Relaxed structures from a DFT study of these cases:
- a single Ir adatom on Al(111)
- a 2-atom Ir cluster on Al(111)
- a 3-atom Ir cluster on Al(111)

They can include metastable forms and reference structures, such as a clean host or a free molecule. Learned potentials proposed many of the starting structures, and made any amorphous part.

A slab (Al64Ir), relaxed in r2SCAN+rVV10 with the first 32 atoms held:
65
Lattice="11.284 0 0 5.642 9.7722 0 0 0 25.4" pbc="T T F"
Al 1.41 0.814 2
Al 4.232 0.814 2
Al 7.052 0.814 2
Al 9.874 0.814 2
Al 2.821 3.257 2
Al 5.642 3.257 2
Al 8.463 3.257 2
Al 11.284 3.257 2
Al 4.232 5.7 2
Al 7.052 5.7 2
Al 9.874 5.7 2
Al 12.694 5.7 2
Al 5.642 8.143 2
Al 8.463 8.143 2
Al 11.284 8.143 2
Al 14.105 8.143 2
Al 2.821 1.629 4.303
Al 5.642 1.629 4.303
Al 8.463 1.629 4.303
Al 11.284 1.629 4.303
Al 4.232 4.072 4.303
Al 7.052 4.072 4.303
Al 9.874 4.072 4.303
Al 12.694 4.072 4.303
Al 5.642 6.515 4.303
Al 8.463 6.515 4.303
Al 11.284 6.515 4.303
Al 14.105 6.515 4.303
Al 7.052 8.958 4.303
Al 9.874 8.958 4.303
Al 12.694 8.958 4.303
Al 15.516 8.958 4.303
Al 7.087 7.309 6.547
Al 12.663 7.309 6.547
Al 2.833 0.018 6.569
Al 5.635 0.019 6.569
Al 8.468 0.024 6.614
Al 11.281 0.022 6.616
Al 9.874 2.412 6.616
Al 4.234 2.485 6.593
Al 7.045 2.466 6.589
Al 12.704 2.464 6.591
Al 5.633 4.924 6.636
Al 8.472 4.865 6.583
Al 11.277 4.864 6.583
Al 14.118 4.923 6.634
Al 9.875 7.319 6.561
Al 15.517 7.338 6.583
Al 5.953 8.157 8.806
Al 13.801 8.157 8.807
Al 1.481 0.865 8.888
Al 4.233 0.869 8.884
Al 6.986 0.864 8.886
Al 8.485 3.172 8.927
Al 11.265 3.172 8.929
Al 2.842 3.334 8.933
Al 5.628 3.333 8.931
Al 12.615 5.65 8.895
Al 7.138 5.651 8.896
Al 9.877 5.658 8.893
Al 8.562 8.15 8.873
Al 11.19 8.153 8.874
Al 4.236 5.894 9.146
Al 9.875 0.592 9.221
Ir 15.52 8.097 10.328

A slab (Al64Ir), relaxed in RPBE with the first 32 atoms held:
65
Lattice="11.4993 0 0 5.7497 9.9587 0 0 0 25.8846" pbc="T T F"
Al 1.437 0.83 2.038
Al 4.313 0.83 2.038
Al 7.187 0.83 2.038
Al 10.062 0.83 2.038
Al 2.875 3.319 2.038
Al 5.75 3.319 2.038
Al 8.624 3.319 2.038
Al 11.499 3.319 2.038
Al 4.313 5.809 2.038
Al 7.187 5.809 2.038
Al 10.062 5.809 2.038
Al 12.936 5.809 2.038
Al 5.75 8.298 2.038
Al 8.625 8.298 2.038
Al 11.499 8.298 2.038
Al 14.374 8.298 2.038
Al 2.875 1.66 4.385
Al 5.75 1.66 4.385
Al 8.625 1.66 4.385
Al 11.499 1.66 4.385
Al 4.313 4.15 4.385
Al 7.187 4.15 4.385
Al 10.062 4.15 4.385
Al 12.936 4.15 4.385
Al 5.75 6.639 4.385
Al 8.625 6.639 4.385
Al 11.499 6.639 4.385
Al 14.374 6.639 4.385
Al 7.187 9.129 4.385
Al 10.062 9.129 4.385
Al 12.936 9.129 4.385
Al 15.812 9.129 4.385
Al 2.884 0.016 6.667
Al 5.74 0.017 6.667
Al 8.634 0.018 6.737
Al 11.489 0.019 6.737
Al 4.312 2.532 6.693
Al 7.179 2.51 6.691
Al 10.062 2.452 6.72
Al 12.945 2.51 6.691
Al 5.734 5.02 6.74
Al 8.634 4.954 6.686
Al 11.489 4.954 6.686
Al 14.389 5.019 6.739
Al 7.217 7.448 6.657
Al 12.907 7.447 6.657
Al 10.062 7.459 6.663
Al 15.811 7.478 6.711
Al 1.509 0.886 9.02
Al 4.312 0.887 9.009
Al 7.116 0.886 9.02
Al 7.271 5.753 9.034
Al 10.062 5.77 9.032
Al 12.853 5.753 9.033
Al 6.069 8.315 8.973
Al 8.727 8.311 9.007
Al 11.397 8.311 9.007
Al 14.054 8.315 8.973
Al 8.647 3.228 9.065
Al 11.476 3.228 9.064
Al 2.895 3.401 9.068
Al 5.729 3.401 9.069
Al 4.313 6.025 9.331
Al 10.062 0.588 9.406
Ir 15.811 8.254 10.515

A slab (Al64Ir), relaxed in PBEsol with the first 32 atoms held:
65
Lattice="11.3542 0 0 5.6771 9.833 0 0 0 25.558" pbc="T T F"
Al 1.419 0.819 2.012
Al 4.258 0.819 2.012
Al 7.096 0.819 2.012
Al 9.935 0.819 2.012
Al 2.838 3.277 2.012
Al 5.677 3.277 2.012
Al 8.516 3.277 2.012
Al 11.354 3.277 2.012
Al 4.258 5.735 2.012
Al 7.096 5.735 2.012
Al 9.935 5.735 2.012
Al 12.773 5.735 2.012
Al 5.677 8.194 2.012
Al 8.516 8.194 2.012
Al 11.354 8.194 2.012
Al 14.193 8.194 2.012
Al 2.838 1.639 4.33
Al 5.677 1.639 4.33
Al 8.516 1.639 4.33
Al 11.354 1.639 4.33
Al 4.258 4.097 4.33
Al 7.096 4.097 4.33
Al 9.935 4.097 4.33
Al 12.773 4.097 4.33
Al 5.677 6.556 4.33
Al 8.516 6.556 4.33
Al 11.354 6.556 4.33
Al 14.193 6.556 4.33
Al 7.096 9.014 4.33
Al 9.935 9.014 4.33
Al 12.773 9.014 4.33
Al 15.613 9.014 4.33
Al 2.848 0.017 6.596
Al 5.668 0.017 6.596
Al 9.935 2.423 6.648
Al 4.258 2.499 6.62
Al 7.087 2.479 6.618
Al 12.783 2.479 6.618
Al 8.524 4.892 6.613
Al 11.345 4.892 6.613
Al 7.13 7.352 6.577
Al 9.935 7.364 6.589
Al 12.74 7.352 6.577
Al 15.612 7.384 6.628
Al 8.522 0.022 6.653
Al 11.348 0.022 6.653
Al 5.663 4.956 6.667
Al 14.207 4.955 6.666
Al 13.876 8.208 8.85
Al 1.487 0.871 8.926
Al 4.258 0.874 8.916
Al 7.029 0.871 8.926
Al 7.178 5.683 8.938
Al 9.935 5.694 8.933
Al 12.693 5.683 8.937
Al 5.995 8.209 8.85
Al 8.617 8.203 8.911
Al 11.254 8.203 8.91
Al 8.537 3.188 8.966
Al 11.332 3.188 8.966
Al 2.858 3.354 8.969
Al 5.659 3.354 8.969
Al 4.259 5.938 9.216
Al 9.935 0.581 9.288
Ir 15.612 8.144 10.365

A slab (Al64Ir2), relaxed in r2SCAN+rVV10 with the first 32 atoms held:
66
Lattice="11.284 0 0 5.642 9.7722 0 0 0 25.4" pbc="T T F"
Al 1.41 0.814 2
Al 4.232 0.814 2
Al 7.052 0.814 2
Al 9.874 0.814 2
Al 2.821 3.257 2
Al 5.642 3.257 2
Al 8.463 3.257 2
Al 11.284 3.257 2
Al 4.232 5.7 2
Al 7.052 5.7 2
Al 9.874 5.7 2
Al 12.694 5.7 2
Al 5.642 8.143 2
Al 8.463 8.143 2
Al 11.284 8.143 2
Al 14.105 8.143 2
Al 2.821 1.629 4.303
Al 5.642 1.629 4.303
Al 8.463 1.629 4.303
Al 11.284 1.629 4.303
Al 4.232 4.072 4.303
Al 7.052 4.072 4.303
Al 9.874 4.072 4.303
Al 12.694 4.072 4.303
Al 5.642 6.515 4.303
Al 8.463 6.515 4.303
Al 11.284 6.515 4.303
Al 14.105 6.515 4.303
Al 7.052 8.958 4.303
Al 9.874 8.958 4.303
Al 12.694 8.958 4.303
Al 15.516 8.958 4.303
Al 8.503 4.889 6.525
Al 12.702 7.325 6.549
Al 14.167 9.757 6.54
Al 2.808 0 6.557
Al 5.682 0.025 6.572
Al 4.185 2.421 6.552
Al 7.058 2.415 6.553
Al 12.637 2.435 6.58
Al 2.812 4.859 6.597
Al 5.686 4.852 6.627
Al 11.267 4.853 6.648
Al 4.274 7.286 6.587
Al 7.079 7.272 6.645
Al 9.884 7.366 6.57
Al 5.651 9.741 6.565
Al 9.885 2.365 7.211
Al 4.198 0.807 8.826
Al 7.904 3.625 8.829
Al 5.349 3.19 8.893
Al 2.605 3.254 8.932
Al 4.306 5.654 8.908
Al 12.768 5.785 8.888
Al 9.996 6.012 8.889
Al 14.172 8.038 8.868
Al 5.702 8.12 8.914
Al 8.474 8.311 8.887
Al 11.422 8.343 8.851
Al 7.602 0.903 8.977
Al 11.875 1.224 8.979
Ir 9.707 2.17 9.679
Al 7.096 6.065 9.889
Al 11.352 3.897 10.15
Al 15.49 9.701 10.452
Ir 9.008 4.744 10.553

A slab (Al64Ir2), relaxed in RPBE with the first 32 atoms held:
66
Lattice="11.4993 0 0 5.7497 9.9587 0 0 0 25.8846" pbc="T T F"
Al 1.437 0.83 2.038
Al 4.313 0.83 2.038
Al 7.187 0.83 2.038
Al 10.062 0.83 2.038
Al 2.875 3.319 2.038
Al 5.75 3.319 2.038
Al 8.624 3.319 2.038
Al 11.499 3.319 2.038
Al 4.313 5.809 2.038
Al 7.187 5.809 2.038
Al 10.062 5.809 2.038
Al 12.936 5.809 2.038
Al 5.75 8.298 2.038
Al 8.625 8.298 2.038
Al 11.499 8.298 2.038
Al 14.374 8.298 2.038
Al 2.875 1.66 4.385
Al 5.75 1.66 4.385
Al 8.625 1.66 4.385
Al 11.499 1.66 4.385
Al 4.313 4.15 4.385
Al 7.187 4.15 4.385
Al 10.062 4.15 4.385
Al 12.936 4.15 4.385
Al 5.75 6.639 4.385
Al 8.625 6.639 4.385
Al 11.499 6.639 4.385
Al 14.374 6.639 4.385
Al 7.187 9.129 4.385
Al 10.062 9.129 4.385
Al 12.936 9.129 4.385
Al 15.812 9.129 4.385
Al 2.863 0.012 6.668
Al 5.803 0.029 6.671
Al 4.267 2.472 6.652
Al 7.212 2.459 6.677
Al 12.865 2.478 6.688
Al 5.794 4.947 6.713
Al 8.659 4.976 6.667
Al 14.358 4.953 6.694
Al 4.363 7.429 6.693
Al 10.072 7.503 6.679
Al 12.95 7.465 6.653
Al 5.765 9.931 6.69
Al 14.455 9.951 6.654
Al 11.466 4.93 6.788
Al 7.214 7.404 6.766
Al 10.092 2.405 7.368
Al 4.321 0.834 8.953
Al 2.656 3.298 9.048
Al 5.471 3.264 9.01
Al 8.077 3.658 9.02
Al 4.419 5.765 9.024
Al 13.035 5.898 9.016
Al 14.476 8.181 9.017
Al 8.642 8.514 9.021
Al 11.687 8.522 8.994
Al 7.816 0.884 9.136
Al 12.119 1.224 9.149
Al 10.209 6.189 9.073
Al 5.843 8.27 9.077
Ir 9.915 2.184 9.866
Al 7.321 6.195 9.985
Al 11.561 3.983 10.209
Al 15.823 9.854 10.638
Ir 9.22 4.836 10.731

A slab (Al64Ir2), relaxed in PBEsol with the first 32 atoms held:
66
Lattice="11.3542 0 0 5.6771 9.833 0 0 0 25.558" pbc="T T F"
Al 1.419 0.819 2.012
Al 4.258 0.819 2.012
Al 7.096 0.819 2.012
Al 9.935 0.819 2.012
Al 2.838 3.277 2.012
Al 5.677 3.277 2.012
Al 8.516 3.277 2.012
Al 11.354 3.277 2.012
Al 4.258 5.735 2.012
Al 7.096 5.735 2.012
Al 9.935 5.735 2.012
Al 12.773 5.735 2.012
Al 5.677 8.194 2.012
Al 8.516 8.194 2.012
Al 11.354 8.194 2.012
Al 14.193 8.194 2.012
Al 2.838 1.639 4.33
Al 5.677 1.639 4.33
Al 8.516 1.639 4.33
Al 11.354 1.639 4.33
Al 4.258 4.097 4.33
Al 7.096 4.097 4.33
Al 9.935 4.097 4.33
Al 12.773 4.097 4.33
Al 5.677 6.556 4.33
Al 8.516 6.556 4.33
Al 11.354 6.556 4.33
Al 14.193 6.556 4.33
Al 7.096 9.014 4.33
Al 9.935 9.014 4.33
Al 12.773 9.014 4.33
Al 15.613 9.014 4.33
Al 2.82 0.009 6.597
Al 5.725 0.029 6.605
Al 4.212 2.444 6.58
Al 7.106 2.421 6.577
Al 12.715 2.451 6.609
Al 2.831 4.894 6.621
Al 8.559 4.927 6.561
Al 4.304 7.331 6.618
Al 9.945 7.42 6.597
Al 12.784 7.372 6.578
Al 5.687 9.8 6.61
Al 14.267 9.821 6.585
Al 5.729 4.884 6.66
Al 11.337 4.872 6.699
Al 7.122 7.312 6.69
Al 9.969 2.384 7.228
Al 7.964 3.618 8.837
Al 4.234 0.823 8.858
Al 5.392 3.215 8.931
Al 4.347 5.696 8.939
Al 12.858 5.828 8.916
Al 10.062 6.081 8.924
Al 14.271 8.086 8.907
Al 8.522 8.385 8.933
Al 11.51 8.405 8.899
Al 7.662 0.892 9.029
Al 11.963 1.212 9.025
Al 2.617 3.267 8.951
Al 5.752 8.17 8.962
Ir 9.768 2.163 9.694
Al 7.183 6.075 9.824
Al 11.402 3.92 10.067
Al 15.602 9.751 10.475
Ir 9.08 4.746 10.554

A slab (Al64Ir3), relaxed in r2SCAN+rVV10 with the first 32 atoms held:
67
Lattice="11.284 0 0 5.642 9.7722 0 0 0 25.4" pbc="T T F"
Al 1.41 0.814 2
Al 4.232 0.814 2
Al 7.052 0.814 2
Al 9.874 0.814 2
Al 2.821 3.257 2
Al 5.642 3.257 2
Al 8.463 3.257 2
Al 11.284 3.257 2
Al 4.232 5.7 2
Al 7.052 5.7 2
Al 9.874 5.7 2
Al 12.694 5.7 2
Al 5.642 8.143 2
Al 8.463 8.143 2
Al 11.284 8.143 2
Al 14.105 8.143 2
Al 2.821 1.629 4.303
Al 5.642 1.629 4.303
Al 8.463 1.629 4.303
Al 11.284 1.629 4.303
Al 4.232 4.072 4.303
Al 7.052 4.072 4.303
Al 9.874 4.072 4.303
Al 12.694 4.072 4.303
Al 5.642 6.515 4.303
Al 8.463 6.515 4.303
Al 11.284 6.515 4.303
Al 14.105 6.515 4.303
Al 7.052 8.958 4.303
Al 9.874 8.958 4.303
Al 12.694 8.958 4.303
Al 15.516 8.958 4.303
Al 7.129 2.346 6.525
Al 9.913 2.429 6.527
Al 5.589 4.984 6.523
Al 7.044 7.358 6.532
Al 15.456 7.358 6.546
Al 1.45 2.466 6.629
Al 2.83 4.891 6.639
Al 8.393 4.859 6.619
Al 11.273 4.896 6.569
Al 9.878 7.279 6.551
Al 12.68 7.31 6.566
Al 14.077 9.726 6.559
Al 8.464 9.751 6.594
Al 11.305 9.753 6.626
Al 16.89 9.766 6.588
Al 4.267 2.45 6.656
Ir 8.578 3.154 8.587
Al 5.916 3.364 8.592
Ir 6.938 5.886 8.585
Al 4.191 0.587 8.932
Al 1.391 0.833 8.903
Al 9.832 0.896 8.856
Al 11.245 3.252 8.876
Al 9.613 5.548 8.905
Al 12.637 5.623 8.903
Al 4.215 5.849 8.884
Al 8.389 8.016 8.858
Al 11.197 7.96 8.889
Al 5.646 8.154 8.855
Al 14.075 8.21 8.893
Al 7.069 0.856 8.977
Al 3.047 3.244 9.292
Al 7.444 4.248 10.565
Ir 5.013 4.288 10.55
Al 5.146 1.967 10.935

A slab (Al64Ir3), relaxed in RPBE with the first 32 atoms held:
67
Lattice="11.4993 0 0 5.7497 9.9587 0 0 0 25.8846" pbc="T T F"
Al 1.437 0.83 2.038
Al 4.313 0.83 2.038
Al 7.187 0.83 2.038
Al 10.062 0.83 2.038
Al 2.875 3.319 2.038
Al 5.75 3.319 2.038
Al 8.624 3.319 2.038
Al 11.499 3.319 2.038
Al 4.313 5.809 2.038
Al 7.187 5.809 2.038
Al 10.062 5.809 2.038
Al 12.936 5.809 2.038
Al 5.75 8.298 2.038
Al 8.625 8.298 2.038
Al 11.499 8.298 2.038
Al 14.374 8.298 2.038
Al 2.875 1.66 4.385
Al 5.75 1.66 4.385
Al 8.625 1.66 4.385
Al 11.499 1.66 4.385
Al 4.313 4.15 4.385
Al 7.187 4.15 4.385
Al 10.062 4.15 4.385
Al 12.936 4.15 4.385
Al 5.75 6.639 4.385
Al 8.625 6.639 4.385
Al 11.499 6.639 4.385
Al 14.374 6.639 4.385
Al 7.187 9.129 4.385
Al 10.062 9.129 4.385
Al 12.936 9.129 4.385
Al 15.812 9.129 4.385
Al 7.274 2.378 6.639
Al 10.108 2.482 6.627
Al 5.686 5.094 6.631
Al 7.183 7.503 6.629
Al 1.484 2.511 6.724
Al 8.543 4.954 6.727
Al 11.491 4.992 6.672
Al 10.067 7.413 6.654
Al 12.918 7.452 6.671
Al 15.742 7.499 6.654
Al 8.629 9.941 6.702
Al 14.341 9.909 6.662
Al 17.21 9.955 6.686
Al 4.358 2.499 6.791
Al 2.894 4.978 6.765
Al 11.515 9.942 6.763
Ir 8.752 3.233 8.709
Al 6.065 3.455 8.714
Ir 7.06 6.007 8.703
Al 1.402 0.86 9.036
Al 10.014 0.933 8.978
Al 11.462 3.331 8.997
Al 9.781 5.653 9.048
Al 12.9 5.718 9.04
Al 11.408 8.082 9.032
Al 8.544 8.15 8.993
Al 5.756 8.314 8.973
Al 14.35 8.376 9.025
Al 4.242 0.547 9.111
Al 4.307 5.966 9.066
Al 7.221 0.885 9.16
Al 3.166 3.262 9.457
Ir 5.127 4.335 10.72
Al 7.6 4.335 10.734
Al 5.346 1.966 11.061

A slab (Al64Ir3), relaxed in PBEsol with the first 32 atoms held:
67
Lattice="11.3542 0 0 5.6771 9.833 0 0 0 25.558" pbc="T T F"
Al 1.419 0.819 2.012
Al 4.258 0.819 2.012
Al 7.096 0.819 2.012
Al 9.935 0.819 2.012
Al 2.838 3.277 2.012
Al 5.677 3.277 2.012
Al 8.516 3.277 2.012
Al 11.354 3.277 2.012
Al 4.258 5.735 2.012
Al 7.096 5.735 2.012
Al 9.935 5.735 2.012
Al 12.773 5.735 2.012
Al 5.677 8.194 2.012
Al 8.516 8.194 2.012
Al 11.354 8.194 2.012
Al 14.193 8.194 2.012
Al 2.838 1.639 4.33
Al 5.677 1.639 4.33
Al 8.516 1.639 4.33
Al 11.354 1.639 4.33
Al 4.258 4.097 4.33
Al 7.096 4.097 4.33
Al 9.935 4.097 4.33
Al 12.773 4.097 4.33
Al 5.677 6.556 4.33
Al 8.516 6.556 4.33
Al 11.354 6.556 4.33
Al 14.193 6.556 4.33
Al 7.096 9.014 4.33
Al 9.935 9.014 4.33
Al 12.773 9.014 4.33
Al 15.613 9.014 4.33
Al 5.616 5.024 6.548
Al 7.184 2.35 6.551
Al 9.981 2.446 6.551
Al 11.341 4.93 6.6
Al 9.94 7.322 6.584
Al 7.09 7.406 6.557
Al 12.754 7.356 6.598
Al 15.545 7.406 6.575
Al 8.517 9.811 6.629
Al 14.163 9.783 6.59
Al 16.996 9.827 6.618
Al 1.462 2.481 6.657
Al 4.296 2.464 6.698
Al 2.85 4.917 6.686
Al 8.435 4.891 6.65
Al 11.374 9.814 6.678
Ir 8.631 3.179 8.596
Al 5.976 3.393 8.599
Ir 6.968 5.914 8.6
Al 1.396 0.847 8.946
Al 9.89 0.915 8.885
Al 11.307 3.287 8.902
Al 9.649 5.575 8.949
Al 12.721 5.657 8.943
Al 4.249 5.904 8.935
Al 8.434 8.044 8.898
Al 11.26 8.001 8.936
Al 5.689 8.202 8.882
Al 14.163 8.273 8.926
Al 4.202 0.567 8.992
Al 7.13 0.883 9.05
Al 3.101 3.257 9.352
Ir 5.066 4.309 10.563
Al 7.503 4.277 10.585
Al 5.256 1.975 10.936
